Relaxed surfaces of C15Hf30SbBr28TeAu (Cm)

Miller indices refer to the conventional cell with roughly a = 18.1 Å, b = 17.4 Å, c = 11.8 Å, beta = 80.2°. A slab's termination, or an adsorbate's site, needn't be the most stable one. Unless it was free, the lattice is the bulk crystal's, which may come from another functional.

A (001) slab (1 Au, 28 Br, 15 C, 30 Hf, 1 Sb and 1 Te atoms), relaxed in RPBE with the first 30 atoms held:
76
Lattice="12.6656 0 0 -0.4862 12.6563 0 0 0 24.1313" pbc="T T F"
C 7.294 0.298 10.785
C 3.878 1.142 10.784
C 0.47 1.986 10.786
C 9.724 2.831 10.786
C 6.315 3.67 10.789
C 2.905 4.508 10.782
C 12.162 5.357 10.785
C 8.755 6.205 10.789
C 5.346 7.044 10.777
C 1.929 7.886 10.771
C 11.188 8.738 10.784
C 7.786 9.58 10.782
C 4.373 10.426 10.771
C 0.952 11.272 10.775
C 10.213 12.11 10.786
Hf 1.937 0.566 11.936
Hf 11.19 1.42 11.936
Hf 7.778 2.263 11.941
Hf 4.367 3.126 11.944
Hf 0.964 3.961 11.939
Hf 10.216 4.797 11.941
Hf 6.808 5.637 11.948
Hf -0.015 7.332 11.937
Hf 9.223 8.172 11.944
Hf 11.688 10.699 11.936
Hf 8.258 11.541 11.939
Hf 4.852 12.39 11.937
Hf 3.404 6.515 11.978
Hf 5.799 9.004 11.978
Hf 2.441 9.84 11.96
Te 2.425 9.855 7.466
Br 1.912 0.618 7.671
Br 11.178 1.432 7.669
Br 7.782 2.276 7.679
Br 4.369 3.104 7.676
Br 0.951 3.956 7.674
Br 10.204 4.793 7.679
Br 6.804 5.641 7.678
Br 3.405 6.441 7.684
Br -0.045 7.294 7.68
Br 9.245 8.171 7.676
Br 5.874 9.007 7.684
Br 11.635 10.722 7.671
Br 8.263 11.554 7.674
Br 4.889 12.421 7.68
Hf 12.639 0.026 9.619
Hf 9.238 0.86 9.631
Hf 5.822 1.697 9.634
Hf 2.415 2.524 9.627
Hf 11.675 3.392 9.631
Hf 8.261 4.239 9.638
Hf 4.851 5.083 9.633
Hf 1.451 5.92 9.626
Hf 10.707 6.773 9.634
Hf 7.286 7.614 9.633
Hf 3.852 8.482 9.595
Hf 0.516 9.313 9.581
Hf 9.75 10.146 9.627
Hf 6.319 10.98 9.626
Hf 2.893 11.783 9.581
Br 12.65 0.015 13.892
Br 9.25 0.866 13.894
Br 5.836 1.693 13.895
Br 2.416 2.552 13.894
Br 11.669 3.38 13.894
Br 8.273 4.227 13.901
Br 4.876 5.031 13.893
Br 1.409 5.89 13.884
Br 10.711 6.76 13.895
Br 7.339 7.591 13.893
Br 0.426 9.306 13.876
Br 9.722 10.144 13.894
Br 6.348 11.022 13.884
Br 2.896 11.874 13.876
Sb 3.878 8.456 14.029
Au 3.862 8.472 16.597

A (001) slab with H added as an adsorbate (1 Au, 28 Br, 15 C, 1 H, 30 Hf, 1 Sb and 1 Te atoms), relaxed in RPBE with the first 60 atoms held:
77
Lattice="12.6656 0 0 -0.4862 12.6563 0 0 0 24.1313" pbc="T T F"
Te 2.425 9.855 6.216
Br 1.912 0.618 6.421
Br 11.178 1.432 6.419
Br 7.782 2.276 6.429
Br 4.369 3.104 6.426
Br 0.951 3.956 6.424
Br 10.204 4.793 6.429
Br 6.804 5.641 6.428
Br 3.405 6.441 6.434
Br -0.045 7.294 6.43
Br 9.245 8.171 6.426
Br 5.874 9.007 6.434
Br 11.635 10.722 6.421
Br 8.263 11.554 6.424
Br 4.889 12.421 6.43
Hf 3.852 8.482 8.345
Hf 0.516 9.313 8.331
Hf 2.893 11.783 8.331
Hf 12.639 0.026 8.369
Hf 9.238 0.86 8.381
Hf 5.822 1.697 8.384
Hf 2.415 2.524 8.377
Hf 11.675 3.392 8.381
Hf 8.261 4.239 8.388
Hf 4.851 5.083 8.383
Hf 1.451 5.92 8.376
Hf 10.707 6.773 8.384
Hf 7.286 7.614 8.383
Hf 9.75 10.146 8.377
Hf 6.319 10.98 8.376
C 7.294 0.298 9.535
C 3.878 1.142 9.534
C 0.47 1.986 9.536
C 9.724 2.831 9.536
C 6.315 3.67 9.539
C 2.905 4.508 9.532
C 12.162 5.357 9.535
C 8.755 6.205 9.539
C 5.346 7.044 9.527
C 1.929 7.886 9.521
C 11.188 8.738 9.534
C 7.786 9.58 9.532
C 4.373 10.426 9.521
C 0.952 11.272 9.525
C 10.213 12.11 9.536
Hf 1.937 0.566 10.686
Hf 11.19 1.42 10.686
Hf 7.778 2.263 10.691
Hf 4.367 3.126 10.694
Hf 0.964 3.961 10.689
Hf 10.216 4.797 10.691
Hf 6.808 5.637 10.698
Hf 3.404 6.515 10.728
Hf -0.015 7.332 10.687
Hf 9.223 8.172 10.694
Hf 5.799 9.004 10.728
Hf 2.441 9.84 10.71
Hf 11.688 10.699 10.686
Hf 8.258 11.541 10.689
Hf 4.852 12.39 10.687
Br 12.648 0.017 12.632
Br 9.247 0.869 12.636
Br 5.834 1.698 12.637
Br 2.415 2.557 12.637
Br 11.666 3.383 12.636
Br 8.27 4.23 12.641
Br 4.874 5.042 12.634
Br 1.41 5.897 12.626
Br 10.706 6.761 12.636
Br 7.328 7.592 12.634
Br 0.428 9.304 12.619
Br 9.717 10.145 12.637
Br 6.341 11.022 12.626
Br 2.898 11.871 12.619
Sb 3.875 8.46 12.826
Au 3.853 8.468 15.488
H 3.845 8.467 17.092

A (001) slab with OH added as an adsorbate (1 Au, 28 Br, 15 C, 1 H, 30 Hf, 1 O, 1 Sb and 1 Te atoms), relaxed in RPBE with the first 60 atoms held:
78
Lattice="12.6656 0 0 -0.4862 12.6563 0 0 0 24.1313" pbc="T T F"
Te 2.425 9.855 6.216
Br 1.912 0.618 6.421
Br 11.178 1.432 6.419
Br 7.782 2.276 6.429
Br 4.369 3.104 6.426
Br 0.951 3.956 6.424
Br 10.204 4.793 6.429
Br 6.804 5.641 6.428
Br 3.405 6.441 6.434
Br -0.045 7.294 6.43
Br 9.245 8.171 6.426
Br 5.874 9.007 6.434
Br 11.635 10.722 6.421
Br 8.263 11.554 6.424
Br 4.889 12.421 6.43
Hf 3.852 8.482 8.345
Hf 0.516 9.313 8.331
Hf 2.893 11.783 8.331
Hf 12.639 0.026 8.369
Hf 9.238 0.86 8.381
Hf 5.822 1.697 8.384
Hf 2.415 2.524 8.377
Hf 11.675 3.392 8.381
Hf 8.261 4.239 8.388
Hf 4.851 5.083 8.383
Hf 1.451 5.92 8.376
Hf 10.707 6.773 8.384
Hf 7.286 7.614 8.383
Hf 9.75 10.146 8.377
Hf 6.319 10.98 8.376
C 7.294 0.298 9.535
C 3.878 1.142 9.534
C 0.47 1.986 9.536
C 9.724 2.831 9.536
C 6.315 3.67 9.539
C 2.905 4.508 9.532
C 12.162 5.357 9.535
C 8.755 6.205 9.539
C 5.346 7.044 9.527
C 1.929 7.886 9.521
C 11.188 8.738 9.534
C 7.786 9.58 9.532
C 4.373 10.426 9.521
C 0.952 11.272 9.525
C 10.213 12.11 9.536
Hf 1.937 0.566 10.686
Hf 11.19 1.42 10.686
Hf 7.778 2.263 10.691
Hf 4.367 3.126 10.694
Hf 0.964 3.961 10.689
Hf 10.216 4.797 10.691
Hf 6.808 5.637 10.698
Hf 3.404 6.515 10.728
Hf -0.015 7.332 10.687
Hf 9.223 8.172 10.694
Hf 5.799 9.004 10.728
Hf 2.441 9.84 10.71
Hf 11.688 10.699 10.686
Hf 8.258 11.541 10.689
Hf 4.852 12.39 10.687
Br 12.648 0.017 12.632
Br 9.247 0.87 12.637
Br 5.834 1.698 12.637
Br 2.416 2.556 12.636
Br 11.666 3.383 12.636
Br 8.27 4.23 12.641
Br 4.874 5.042 12.635
Br 1.411 5.896 12.626
Br 10.707 6.761 12.636
Br 7.328 7.593 12.636
Br 0.433 9.304 12.62
Br 9.719 10.144 12.637
Br 6.343 11.022 12.628
Br 2.899 11.868 12.621
Sb 3.882 8.457 12.822
Au 3.793 8.343 15.358
O 3.651 8.149 17.357
H 4.203 8.846 17.751

A (001) slab with OH added as an adsorbate (1 Au, 28 Br, 15 C, 1 H, 30 Hf, 1 O, 1 Sb and 1 Te atoms), relaxed in RPBE with the first 31 atoms held:
78
Lattice="12.6656 0 0 -0.4862 12.6563 0 0 0 24.1313" pbc="T T F"
Au 3.862 8.472 6.285
Sb 3.878 8.456 8.852
Br 12.65 0.015 8.989
Br 9.25 0.866 8.987
Br 5.836 1.693 8.986
Br 2.416 2.552 8.987
Br 11.669 3.38 8.987
Br 8.273 4.227 8.98
Br 4.876 5.031 8.989
Br 1.409 5.89 8.997
Br 10.711 6.76 8.986
Br 7.339 7.591 8.989
Br 0.426 9.306 9.005
Br 9.722 10.144 8.987
Br 6.348 11.022 8.997
Br 2.896 11.874 9.005
Hf 1.937 0.566 10.945
Hf 11.19 1.42 10.946
Hf 7.778 2.263 10.94
Hf 4.367 3.126 10.937
Hf 0.964 3.961 10.942
Hf 10.216 4.797 10.94
Hf 6.808 5.637 10.933
Hf 3.404 6.515 10.903
Hf -0.015 7.332 10.944
Hf 9.223 8.172 10.937
Hf 5.799 9.004 10.903
Hf 2.441 9.84 10.921
Hf 11.688 10.699 10.945
Hf 8.258 11.541 10.942
Hf 4.852 12.39 10.944
C 7.29 0.292 12.102
C 3.879 1.142 12.101
C 0.471 1.989 12.104
C 9.714 2.841 12.101
C 6.315 3.669 12.078
C 2.916 4.517 12.107
C 12.167 5.36 12.102
C 8.756 6.205 12.078
C 5.349 7.041 12.091
C 1.929 7.886 12.112
C 11.187 8.736 12.101
C 7.778 9.569 12.107
C 4.373 10.426 12.112
C 0.957 11.268 12.106
C 10.21 12.11 12.104
Hf 12.637 0.027 13.269
Hf 9.228 0.874 13.26
Hf 5.823 1.7 13.259
Hf 2.429 2.539 13.262
Hf 11.66 3.401 13.26
Hf 8.191 4.306 13.277
Hf 4.947 5.112 13.28
Hf 1.465 5.921 13.266
Hf 10.704 6.772 13.259
Hf 7.261 7.517 13.28
Hf 3.855 8.479 13.295
Hf 0.519 9.309 13.307
Hf 9.736 10.131 13.262
Hf 6.319 10.965 13.266
Hf 2.897 11.781 13.307
O 6.808 5.637 14.445
Br 1.922 0.623 15.208
Br 11.175 1.435 15.208
Br 7.764 2.323 15.197
Br 4.411 3.133 15.2
Br 0.952 3.96 15.205
Br 10.156 4.809 15.197
Br 3.466 6.432 15.196
Br -0.035 7.287 15.2
Br 9.218 8.128 15.2
Br 5.885 8.946 15.196
Br 11.631 10.712 15.208
Br 8.259 11.553 15.205
Br 4.896 12.412 15.2
Te 2.43 9.85 15.414
H 6.811 5.634 15.571
Br 6.822 5.624 17.396
